Relaxed surfaces of RhPdIn2 (Fm-3m)

Miller indices refer to the conventional cell with roughly a = 6.5 Å. A slab's termination, or an adsorbate's site, needn't be the most stable one. Unless it was free, the lattice is the bulk crystal's, which may come from another functional.

A (110) slab (8 In, 4 Pd and 4 Rh atoms), relaxed in RPBE:
16
Lattice="4.6669 0 0 0 6.6 0 0 0 21.3403" pbc="T T F"
In 2.333 1.614 6.995
In 2.333 4.986 6.995
Rh 0 0 7.344
Pd 0 3.3 7.269
In 0 1.653 9.494
In 0 4.947 9.494
Pd 2.333 0 9.555
Rh 2.333 3.3 9.569
Rh 0 0 11.771
In 2.333 1.647 11.846
Pd 0 3.3 11.785
In 2.333 4.953 11.846
Rh 2.333 3.3 13.996
Pd 2.333 0 14.071
In 0 1.686 14.346
In 0 4.914 14.346

A (110) slab with H added as an adsorbate (1 H, 16 In, 8 Pd and 8 Rh atoms), relaxed in RPBE with the first 16 atoms held:
33
Lattice="4.6669 6.6 0 -4.6669 6.6 0 0 0 21.3403" pbc="T T F"
In -2.333 4.986 5.745
In 2.333 4.986 5.745
In -2.333 8.214 5.745
In 2.333 8.214 5.745
Pd 0 3.3 6.019
Pd 0 9.9 6.019
Rh 0 0 6.094
Rh 0 6.6 6.094
In 0 1.653 8.244
In 0 4.947 8.244
In 0 8.253 8.244
In 0 11.547 8.244
Rh -2.333 3.3 8.319
Rh 2.333 3.3 8.319
Pd -2.333 6.6 8.305
Pd 2.333 6.6 8.305
Rh 0 0 10.528
Pd 0.035 3.3 10.536
Rh 0 6.6 10.528
Pd -0.035 9.9 10.536
In -2.333 4.947 10.585
In 2.333 4.979 10.59
In -2.333 8.22 10.59
In 2.333 8.253 10.585
Rh -2.333 3.3 12.734
Rh 2.333 3.3 12.812
Pd -2.333 6.577 12.817
Pd 2.333 6.623 12.817
In -0.007 1.689 13.072
In -0.007 4.911 13.072
In 0.007 8.288 13.072
In 0.007 11.511 13.072
H 2.333 3.3 14.405

A (110) slab with H added as an adsorbate (1 H, 16 In, 8 Pd and 8 Rh atoms), relaxed in RPBE with the first 16 atoms held:
33
Lattice="4.6669 6.6 0 -4.6669 6.6 0 0 0 21.3403" pbc="T T F"
In -2.333 4.986 5.745
In 2.333 4.986 5.745
In -2.333 8.214 5.745
In 2.333 8.214 5.745
Pd 0 3.3 6.019
Pd 0 9.9 6.019
Rh 0 0 6.094
Rh 0 6.6 6.094
In 0 1.653 8.244
In 0 4.947 8.244
In 0 8.253 8.244
In 0 11.547 8.244
Rh -2.333 3.3 8.319
Rh 2.333 3.3 8.319
Pd -2.333 6.6 8.305
Pd 2.333 6.6 8.305
Pd 0.004 3.294 10.535
Rh 0.021 6.589 10.523
Rh 4.646 6.592 10.524
Pd -0.003 9.893 10.537
In 2.336 4.949 10.592
In -2.334 4.967 10.573
In -2.333 8.208 10.604
In 2.334 8.278 10.603
Rh -2.331 9.829 12.739
Rh -2.331 3.473 12.823
Pd 2.335 6.687 12.818
Pd -2.331 6.518 12.892
In 0.115 4.933 13.018
In -0.11 11.531 13.023
In -0.008 1.696 13.107
In 0.007 8.294 13.108
H -2.299 4.889 13.829
